Relaxed structures from a DFT study of these cases:
- the reaction Ga* + Cl* + Hhfac(g) → Ga(hfac)* + HCl(g) at a top Ga atom (originally bonded to 3 N and 2 Cl) on GaN(0001), with three Cl for every four top Ga atoms
- a top Ga atom (originally bonded to 3 N and 2 Cl) carrying 1 hfac (the surface has 1 Cl fewer) on GaN(0001), with three Cl for every four top Ga atoms

They can include metastable forms and reference structures, such as a clean host or a free molecule. Learned potentials proposed many of the starting structures, and made any amorphous part.

A slab (C5Cl8F6Ga48H10N48O2), relaxed in r2SCAN+rVV10 with the first 57 atoms held:
127
Lattice="11.0056 0 0 -5.5028 9.5311 0 0 0 32.5" pbc="T T F"
H 1.829 0.009 6
H -0.906 1.589 6
H 1.829 3.167 6
H 7.332 3.187 6
H 4.597 4.766 6
H 7.332 6.345 6
H 1.829 6.364 6
H -0.906 7.943 6
H 1.829 9.522 6
N 7.339 0.003 7.02
N 4.586 1.589 6.954
N 10.085 1.589 7.02
N 1.836 3.18 7.02
N 7.339 3.174 7.02
N -0.917 4.766 6.954
N 4.582 4.766 7.02
N -3.667 6.357 7.02
N 1.836 6.351 7.02
N -0.921 7.943 7.02
N 4.586 7.943 6.954
N -3.667 9.528 7.02
Ga 3.708 0.068 7.603
Ga 0.917 1.589 7.639
Ga 6.341 1.589 7.603
Ga 3.708 3.109 7.603
Ga -1.795 3.245 7.603
Ga 0.838 4.766 7.603
Ga 6.42 4.766 7.639
Ga -1.795 6.286 7.603
Ga 3.708 6.422 7.603
Ga 0.917 7.943 7.639
Ga 6.341 7.943 7.603
Ga 3.708 9.463 7.603
N 3.668 0 9.56
N 9.171 0 9.56
N 0.917 1.589 9.56
N 6.42 1.589 9.56
N -1.834 3.177 9.56
N 3.668 3.177 9.56
N 0.917 4.766 9.56
N 6.42 4.766 9.56
N -1.834 6.354 9.56
N 3.668 6.354 9.56
N -4.586 7.943 9.56
N 0.917 7.943 9.56
Ga 1.834 0 10.198
Ga 7.337 0 10.198
Ga -0.917 1.589 10.198
Ga 4.586 1.589 10.198
Ga 1.834 3.177 10.198
Ga 7.337 3.177 10.198
Ga -0.917 4.766 10.198
Ga 4.586 4.766 10.198
Ga -3.669 6.354 10.198
Ga 1.834 6.354 10.198
Ga -0.917 7.943 10.198
Ga 4.586 7.943 10.198
N 7.334 0.004 12.125
N -0.9 1.603 12.132
N 7.335 3.173 12.145
N 4.597 4.75 12.132
N 1.827 6.349 12.128
N 7.33 6.357 12.146
N -0.936 7.941 12.128
N 4.594 7.944 12.128
N 1.823 0.006 12.157
N 4.586 1.583 12.157
N 1.838 3.18 12.161
N -0.907 4.764 12.155
Ga 9.181 0.015 12.729
Ga 3.675 6.345 12.725
Ga 0.899 7.944 12.732
Ga 0.919 1.598 12.831
Ga 6.423 1.585 12.802
Ga 3.675 3.174 12.805
Ga 9.17 3.176 12.804
Ga 0.923 4.768 12.819
Ga 6.428 4.765 12.806
Ga -1.84 6.347 12.801
Ga -4.587 7.944 12.814
Ga -1.845 9.525 12.805
N 9.181 0.026 14.649
N 3.678 6.339 14.643
N 0.887 7.945 14.647
N 9.165 3.174 14.734
N 6.429 4.758 14.736
N -1.847 6.347 14.731
N -1.855 9.517 14.749
N 6.43 1.546 14.779
N 0.919 1.622 14.788
N 3.692 3.172 14.769
N 0.959 4.797 14.811
N 6.378 7.95 14.789
Ga 1.869 6.429 15.29
Ga 4.516 7.949 15.269
Ga 1.868 9.47 15.27
Ga 4.577 1.561 15.361
Ga 10.075 1.604 15.419
Ga 1.864 3.185 15.42
Ga 7.344 3.175 15.432
Ga -0.931 4.77 15.418
Ga 4.61 4.781 15.372
Ga 7.333 6.345 15.448
Ga -0.933 7.924 15.388
Ga 1.816 0.006 15.458
Cl 2.727 7.927 17.06
O 4.701 1.355 17.212
O 2.087 3.152 17.287
Cl 9.845 1.154 17.511
Cl -0.83 4.492 17.52
Cl 4.391 5.196 17.481
Cl -0.519 7.792 17.488
Cl 1.895 0.065 17.593
Cl 7.139 3.109 17.56
Cl -3.638 6.413 17.574
C 4.52 1.631 18.427
C 2.56 3.196 18.458
F 6.549 0.408 18.827
F 1.606 5.349 18.829
C 3.575 2.443 19.032
C 5.503 0.964 19.425
C 1.868 4.188 19.429
F 0.728 3.655 19.878
F 4.851 0.016 20.116
H 3.714 2.587 20.093
F 5.958 1.865 20.307
F 2.637 4.456 20.493

A slab (C5Cl8F6Ga48H10N48O2), relaxed in r2SCAN+rVV10 with the first 57 atoms held:
127
Lattice="11.0056 0 0 -5.5028 9.5311 0 0 0 32.5" pbc="T T F"
H 1.829 0.009 6
H -0.906 1.589 6
H 1.829 3.167 6
H 7.332 3.187 6
H 4.597 4.766 6
H 7.332 6.345 6
H 1.829 6.364 6
H -0.906 7.943 6
H 1.829 9.522 6
N 7.339 0.003 7.02
N 4.586 1.589 6.954
N 10.085 1.589 7.02
N 1.836 3.18 7.02
N 7.339 3.174 7.02
N -0.917 4.766 6.954
N 4.582 4.766 7.02
N -3.667 6.357 7.02
N 1.836 6.351 7.02
N -0.921 7.943 7.02
N 4.586 7.943 6.954
N -3.667 9.528 7.02
Ga 3.708 0.068 7.603
Ga 0.917 1.589 7.639
Ga 6.341 1.589 7.603
Ga 3.708 3.109 7.603
Ga -1.795 3.245 7.603
Ga 0.838 4.766 7.603
Ga 6.42 4.766 7.639
Ga -1.795 6.286 7.603
Ga 3.708 6.422 7.603
Ga 0.917 7.943 7.639
Ga 6.341 7.943 7.603
Ga 3.708 9.463 7.603
N 3.668 0 9.56
N 9.171 0 9.56
N 0.917 1.589 9.56
N 6.42 1.589 9.56
N -1.834 3.177 9.56
N 3.668 3.177 9.56
N 0.917 4.766 9.56
N 6.42 4.766 9.56
N -1.834 6.354 9.56
N 3.668 6.354 9.56
N -4.586 7.943 9.56
N 0.917 7.943 9.56
Ga 1.834 0 10.198
Ga 7.337 0 10.198
Ga -0.917 1.589 10.198
Ga 4.586 1.589 10.198
Ga 1.834 3.177 10.198
Ga 7.337 3.177 10.198
Ga -0.917 4.766 10.198
Ga 4.586 4.766 10.198
Ga -3.669 6.354 10.198
Ga 1.834 6.354 10.198
Ga -0.917 7.943 10.198
Ga 4.586 7.943 10.198
N -0.896 1.61 12.128
N 7.322 3.153 12.138
N -0.929 4.772 12.141
N 4.587 4.762 12.146
N 1.819 6.33 12.138
N 7.328 6.353 12.123
N 4.59 7.938 12.123
N -0.906 7.966 12.13
N -3.67 9.529 12.147
N 1.842 9.522 12.137
N 4.582 1.601 12.175
N 1.846 3.179 12.174
Ga 9.199 0.011 12.74
Ga -1.842 6.383 12.749
Ga 3.664 0.005 12.81
Ga 0.927 1.585 12.815
Ga 6.421 1.559 12.816
Ga 3.679 3.193 12.844
Ga 9.154 3.179 12.777
Ga 0.89 4.752 12.817
Ga 6.43 4.759 12.769
Ga 3.661 6.359 12.761
Ga 0.928 7.927 12.78
Ga 6.414 7.935 12.795
N 9.24 0.025 14.648
N 9.124 3.181 14.71
N 6.443 4.743 14.689
N -1.859 6.428 14.66
N 3.642 6.365 14.683
N 0.947 7.902 14.711
N 6.401 7.92 14.738
N 3.662 0.013 14.762
N 6.432 1.502 14.798
N 0.938 1.589 14.763
N 0.836 4.734 14.8
N 3.698 3.226 14.873
Ga -1.037 4.803 15.346
Ga 1.927 9.447 15.34
Ga -0.915 1.615 15.363
Ga 4.59 1.576 15.427
Ga 1.822 3.178 15.431
Ga 7.31 3.151 15.404
Ga 4.641 4.865 15.382
Ga 1.83 6.316 15.401
Ga 7.333 6.32 15.395
Ga 4.548 7.933 15.38
Ga -0.894 7.953 15.371
Ga -3.682 9.504 15.415
Cl -2.188 5.185 17.249
Cl 5.481 6.247 17.158
Cl 2.889 8.6 17.225
O 4.307 1.234 17.265
O 1.783 2.675 17.252
Cl 6.491 3.157 17.441
Cl 2.314 5.553 17.413
Cl 9.839 1.863 17.488
Cl -0.48 7.817 17.484
Cl -3.863 9.09 17.543
C 4.223 1.56 18.478
C 2.089 2.796 18.468
F 0.125 4.138 18.845
F 6.361 0.53 18.88
C 3.229 2.311 19.09
C 1.066 3.429 19.446
C 5.267 0.985 19.47
F 0.48 2.446 20.149
H 3.316 2.467 20.155
F -0.801 9.512 20.159
F 1.7 4.227 20.32
F 5.629 1.928 20.354

A slab (C5Cl8F6Ga48H10N48O2), relaxed in r2SCAN+rVV10 with the first 57 atoms held:
127
Lattice="11.0056 0 0 -5.5028 9.5311 0 0 0 32.5" pbc="T T F"
H 1.829 0.009 6
H -0.906 1.589 6
H 1.829 3.167 6
H 7.332 3.187 6
H 4.597 4.766 6
H 7.332 6.345 6
H 1.829 6.364 6
H -0.906 7.943 6
H 1.829 9.522 6
N 7.339 0.003 7.02
N 4.586 1.589 6.954
N 10.085 1.589 7.02
N 1.836 3.18 7.02
N 7.339 3.174 7.02
N -0.917 4.766 6.954
N 4.582 4.766 7.02
N -3.667 6.357 7.02
N 1.836 6.351 7.02
N -0.921 7.943 7.02
N 4.586 7.943 6.954
N -3.667 9.528 7.02
Ga 3.708 0.068 7.603
Ga 0.917 1.589 7.639
Ga 6.341 1.589 7.603
Ga 3.708 3.109 7.603
Ga -1.795 3.245 7.603
Ga 0.838 4.766 7.603
Ga 6.42 4.766 7.639
Ga -1.795 6.286 7.603
Ga 3.708 6.422 7.603
Ga 0.917 7.943 7.639
Ga 6.341 7.943 7.603
Ga 3.708 9.463 7.603
N 3.668 0 9.56
N 9.171 0 9.56
N 0.917 1.589 9.56
N 6.42 1.589 9.56
N -1.834 3.177 9.56
N 3.668 3.177 9.56
N 0.917 4.766 9.56
N 6.42 4.766 9.56
N -1.834 6.354 9.56
N 3.668 6.354 9.56
N -4.586 7.943 9.56
N 0.917 7.943 9.56
Ga 1.834 0 10.198
Ga 7.337 0 10.198
Ga -0.917 1.589 10.198
Ga 4.586 1.589 10.198
Ga 1.834 3.177 10.198
Ga 7.337 3.177 10.198
Ga -0.917 4.766 10.198
Ga 4.586 4.766 10.198
Ga -3.669 6.354 10.198
Ga 1.834 6.354 10.198
Ga -0.917 7.943 10.198
Ga 4.586 7.943 10.198
N 7.334 0.004 12.125
N -0.9 1.603 12.132
N 7.335 3.173 12.145
N 4.597 4.75 12.132
N 1.827 6.349 12.128
N 7.33 6.357 12.146
N -0.936 7.941 12.128
N 4.594 7.943 12.129
N 1.823 0.006 12.157
N 4.586 1.583 12.157
N 1.838 3.18 12.161
N -0.907 4.764 12.155
Ga 9.181 0.015 12.729
Ga 3.675 6.345 12.725
Ga 0.899 7.944 12.732
Ga 0.919 1.597 12.831
Ga 6.422 1.585 12.802
Ga 3.675 3.174 12.804
Ga 9.17 3.176 12.804
Ga 0.923 4.768 12.818
Ga 6.428 4.765 12.806
Ga -1.84 6.347 12.801
Ga -4.587 7.944 12.815
Ga -1.845 9.525 12.804
N 9.181 0.026 14.649
N 3.678 6.339 14.644
N 0.887 7.946 14.647
N 9.165 3.173 14.733
N 6.429 4.758 14.737
N -1.847 6.347 14.731
N -1.855 9.516 14.749
N 6.429 1.546 14.778
N 0.919 1.622 14.788
N 3.692 3.173 14.768
N 0.958 4.798 14.811
N 6.378 7.95 14.789
Ga 1.869 6.429 15.289
Ga 4.516 7.95 15.27
Ga 1.867 9.471 15.27
Ga 4.577 1.561 15.361
Ga 10.075 1.604 15.419
Ga 1.863 3.186 15.418
Ga 7.344 3.175 15.432
Ga -0.932 4.77 15.419
Ga 4.61 4.781 15.372
Ga 7.333 6.345 15.448
Ga -0.933 7.924 15.388
Ga 1.817 0.006 15.458
Cl 2.726 7.926 17.06
O 4.703 1.347 17.211
O 2.094 3.141 17.284
Cl 9.852 1.146 17.511
Cl -0.829 4.48 17.519
Cl 4.392 5.193 17.482
Cl -0.517 7.782 17.486
Cl 1.901 0.055 17.594
Cl 7.141 3.099 17.56
Cl -3.634 6.402 17.574
C 4.522 1.623 18.426
C 2.568 3.192 18.454
F 6.551 0.4 18.824
F 1.612 5.347 18.812
C 3.581 2.439 19.031
C 5.503 0.952 19.423
C 1.881 4.192 19.42
F 0.744 3.66 19.881
F 4.851 0.001 20.108
H 3.721 2.587 20.091
F 5.957 1.849 20.31
F 2.656 4.47 20.477

A slab (C5Cl8F6Ga48H10N48O2), relaxed in r2SCAN+rVV10 with the first 57 atoms held:
127
Lattice="11.0056 0 0 -5.5028 9.5311 0 0 0 32.5" pbc="T T F"
H 1.829 0.009 6
H -0.906 1.589 6
H 1.829 3.167 6
H 7.332 3.187 6
H 4.597 4.766 6
H 7.332 6.345 6
H 1.829 6.364 6
H -0.906 7.943 6
H 1.829 9.522 6
N 7.339 0.003 7.02
N 4.586 1.589 6.954
N 10.085 1.589 7.02
N 1.836 3.18 7.02
N 7.339 3.174 7.02
N -0.917 4.766 6.954
N 4.582 4.766 7.02
N -3.667 6.357 7.02
N 1.836 6.351 7.02
N -0.921 7.943 7.02
N 4.586 7.943 6.954
N -3.667 9.528 7.02
Ga 3.708 0.068 7.603
Ga 0.917 1.589 7.639
Ga 6.341 1.589 7.603
Ga 3.708 3.109 7.603
Ga -1.795 3.245 7.603
Ga 0.838 4.766 7.603
Ga 6.42 4.766 7.639
Ga -1.795 6.286 7.603
Ga 3.708 6.422 7.603
Ga 0.917 7.943 7.639
Ga 6.341 7.943 7.603
Ga 3.708 9.463 7.603
N 3.668 0 9.56
N 9.171 0 9.56
N 0.917 1.589 9.56
N 6.42 1.589 9.56
N -1.834 3.177 9.56
N 3.668 3.177 9.56
N 0.917 4.766 9.56
N 6.42 4.766 9.56
N -1.834 6.354 9.56
N 3.668 6.354 9.56
N -4.586 7.943 9.56
N 0.917 7.943 9.56
Ga 1.834 0 10.198
Ga 7.337 0 10.198
Ga -0.917 1.589 10.198
Ga 4.586 1.589 10.198
Ga 1.834 3.177 10.198
Ga 7.337 3.177 10.198
Ga -0.917 4.766 10.198
Ga 4.586 4.766 10.198
Ga -3.669 6.354 10.198
Ga 1.834 6.354 10.198
Ga -0.917 7.943 10.198
Ga 4.586 7.943 10.198
N 1.852 0.002 12.13
N 7.303 0.003 12.131
N 10.084 1.581 12.112
N 1.846 3.174 12.13
N 7.326 3.182 12.143
N -0.915 4.761 12.142
N 1.854 6.371 12.14
N 4.594 7.946 12.143
N 4.582 1.6 12.153
N 4.579 4.765 12.171
N -3.664 6.349 12.153
N -0.921 7.921 12.15
Ga 9.142 0.003 12.735
Ga 0.912 1.586 12.74
Ga 0.936 4.772 12.747
Ga 6.408 1.599 12.81
Ga 3.662 3.172 12.837
Ga 9.167 3.162 12.76
Ga 6.418 4.769 12.819
Ga -1.834 6.334 12.824
Ga 3.682 6.37 12.823
Ga 0.91 7.938 12.802
Ga -4.57 7.953 12.781
Ga -1.813 9.529 12.792
N 9.093 0.02 14.648
N 0.892 1.576 14.649
N 9.174 3.127 14.692
N 0.966 4.776 14.662
N 0.909 7.934 14.744
N -4.552 7.977 14.725
N -1.792 9.512 14.729
N 6.391 1.61 14.769
N 3.633 3.169 14.828
N 6.421 4.77 14.761
N -1.819 6.283 14.812
N 3.707 6.414 14.804
Ga 1.867 0.039 15.345
Ga 7.289 0.007 15.344
Ga 10.1 1.539 15.338
Ga -0.852 4.67 15.308
Ga 4.615 8.053 15.329
Ga 1.759 3.142 15.371
Ga 7.351 3.187 15.397
Ga 4.591 4.782 15.446
Ga 1.844 6.359 15.399
Ga 7.325 6.359 15.443
Ga -0.914 7.91 15.425
Ga 4.558 1.574 15.469
Cl 0.031 3.405 17.133
Cl 2.357 1.093 17.246
O 2.067 9.223 17.195
Cl 4.97 9.504 17.159
O 5.211 1.566 17.284
Cl 7.809 3.224 17.518
Cl 1.649 6.099 17.52
Cl 7.071 6.738 17.546
Cl 4.578 4.691 17.576
Cl -0.975 7.988 17.57
C 1.847 9.378 18.431
C 5.396 1.384 18.513
F 3.604 7.759 18.866
C 6.406 0.617 19.082
F 3.434 2.684 19.194
C 2.77 8.62 19.426
C 4.522 2.06 19.613
F 3.501 9.529 20.101
H 6.436 0.584 20.161
F 5.286 2.945 20.273
F 2.025 7.956 20.321
F 4.134 1.119 20.493
